Relaxed point defects in AlCu3Ca4 (Cm)

Each is one defect in a periodic cell, named by the atoms that it adds and removes. Nearby atoms may have rearranged, and its site needn't be the most stable one. Unless it was free, the lattice is the bulk crystal's, which may come from another functional.

One Ca vacancy (Al6Ca23Cu18), relaxed in r2SCAN:
47
Lattice="2.1514 -8.5644 -5.4199 -2.1547 12.8466 -5.4211 10.7636 0 -5.4175" pbc="T T T"
Cu 10.828 2.189 -15.075
Ca 8.542 4.399 -14.049
Cu 9.391 6.749 -12.032
Ca 10.848 -2.138 -11.811
Ca 6.544 2.199 -11.76
Ca 6.426 6.497 -11.773
Al 8.902 4.526 -10.946
Cu 8.601 0.083 -10.818
Cu 4.39 4.292 -10.842
Cu 8.568 8.68 -10.838
Al 0.028 4.398 -10.74
Al 4.28 8.58 -10.712
Cu 8.551 -2.07 -9.67
Cu 8.743 2.313 -9.745
Cu 8.592 -6.365 -9.647
Cu 4.42 2.179 -9.639
Cu 4.343 6.415 -9.571
Cu 8.664 6.551 -9.62
Cu 4.341 10.731 -9.508
Ca 2.365 -0.186 -9.083
Cu -0.034 6.33 -9.039
Ca 6.417 -4.303 -8.664
Ca 6.594 0.142 -8.653
Ca 10.714 0.078 -8.714
Ca 2.396 4.187 -8.684
Ca 6.543 4.347 -8.73
Ca 10.81 -4.184 -8.624
Ca 6.55 8.569 -8.579
Ca 1.968 8.418 -8.483
Ca 0.127 2.162 -6.477
Al 0.709 5.715 -6.525
Ca 4.39 2.068 -6.39
Ca 0.01 10.816 -6.365
Ca 4.305 -6.396 -6.284
Ca 8.593 -2.062 -6.288
Ca 8.711 2.25 -6.312
Ca 4.177 6.428 -6.28
Ca 4.357 -2.147 -6.167
Al 2.205 -0.023 -5.482
Cu 2.261 4.137 -5.533
Al 6.448 4.341 -5.456
Cu 2.197 -4.35 -5.273
Cu 6.494 0.026 -5.34
Cu 2.178 -2.145 -4.16
Cu 2.246 2.106 -4.216
Ca 0.23 4.316 -3.313
Ca 4.377 0.007 -3.189

One Cu vacancy (Al6Ca24Cu17), relaxed in r2SCAN:
47
Lattice="2.1514 -8.5644 -5.4199 -2.1547 12.8466 -5.4211 10.7636 0 -5.4175" pbc="T T T"
Cu 10.771 2.152 -15.058
Ca 8.513 4.288 -14.129
Ca 10.756 -2.169 -11.81
Ca 6.485 2.066 -11.792
Ca 10.77 2.176 -11.807
Ca 6.486 6.49 -11.795
Al 8.57 4.275 -10.858
Cu 8.621 -0.005 -10.798
Al 0.04 4.291 -10.844
Cu 8.604 8.566 -10.819
Cu 4.295 -2.147 -9.655
Cu 8.608 -6.419 -9.644
Cu 8.62 -2.155 -9.633
Cu 8.601 2.147 -9.636
Cu -0.007 6.431 -9.641
Cu 8.585 6.411 -9.645
Cu 4.29 10.713 -9.646
Cu 4.296 1.997 -9.516
Cu 4.315 6.583 -9.502
Ca 6.379 -4.287 -8.705
Ca 10.842 -4.274 -8.66
Ca 2.065 -0.009 -8.714
Ca 10.712 0.006 -8.691
Ca 2.316 4.295 -8.678
Ca 6.28 4.277 -8.746
Ca 2.067 8.576 -8.711
Ca 6.53 -0.003 -8.646
Ca 6.542 8.567 -8.647
Ca 4.296 -6.385 -6.357
Ca 4.301 -2.126 -6.399
Ca 8.633 -2.137 -6.366
Ca 4.302 2.124 -6.371
Ca 8.62 2.158 -6.385
Ca -0.003 6.383 -6.392
Ca 4.324 6.437 -6.356
Ca -0.006 10.682 -6.359
Al 6.471 -4.255 -5.464
Al 2.135 -0.005 -5.469
Al 2.149 8.541 -5.467
Cu 2.138 -4.274 -5.411
Cu 6.449 0.003 -5.417
Cu 2.145 4.271 -5.399
Al 6.462 4.276 -5.445
Cu 2.151 -2.126 -4.231
Cu 2.145 2.122 -4.218
Ca 4.376 0 -3.306
Ca 0.061 4.278 -3.253

One Al vacancy (Al5Ca24Cu18), relaxed in r2SCAN:
47
Lattice="2.1514 -8.5644 -5.4199 -2.1547 12.8466 -5.4211 10.7636 0 -5.4175" pbc="T T T"
Cu 10.748 2.04 -14.955
Ca 8.703 4.291 -14.183
Ca 10.762 -2.161 -11.801
Ca 10.763 2.14 -11.782
Ca 6.474 2.151 -11.813
Ca 6.464 6.419 -11.808
Al 4.323 0.028 -10.86
Al 8.624 4.283 -10.866
Cu 8.577 -0.007 -10.831
Cu 4.208 4.289 -10.833
Cu 8.584 8.558 -10.842
Cu 8.654 -6.427 -9.654
Cu 4.242 2.166 -9.662
Cu 4.247 6.418 -9.668
Cu 4.354 10.712 -9.663
Cu 8.6 -2.154 -9.639
Cu 4.308 -2.118 -9.642
Cu 8.618 2.144 -9.635
Cu 8.602 6.413 -9.645
Cu 0.004 6.542 -9.526
Ca 10.673 -0.006 -8.765
Ca 6.369 -4.292 -8.705
Ca 10.834 -4.279 -8.658
Ca 2.072 -0.005 -8.713
Ca 2.062 4.287 -8.706
Ca 6.354 4.28 -8.724
Ca 2.08 8.599 -8.703
Ca 6.516 8.551 -8.656
Ca 6.547 0.014 -8.64
Ca 8.654 -2.155 -6.355
Ca 4.332 -2.109 -6.368
Ca 4.282 2.148 -6.382
Ca 8.672 2.158 -6.353
Ca 4.279 6.413 -6.39
Ca 4.24 -6.444 -6.343
Ca 0.012 6.427 -6.35
Ca -0.065 10.735 -6.347
Al 2.165 -0.004 -5.454
Cu 2.15 -4.263 -5.421
Al 6.46 -4.288 -5.446
Cu 6.528 0.006 -5.391
Cu 2.128 4.282 -5.393
Al 6.46 4.273 -5.446
Cu 2.128 -2.121 -4.206
Cu 2.122 2.12 -4.198
Ca 4.371 0.008 -3.232
Ca 0.076 4.29 -3.229
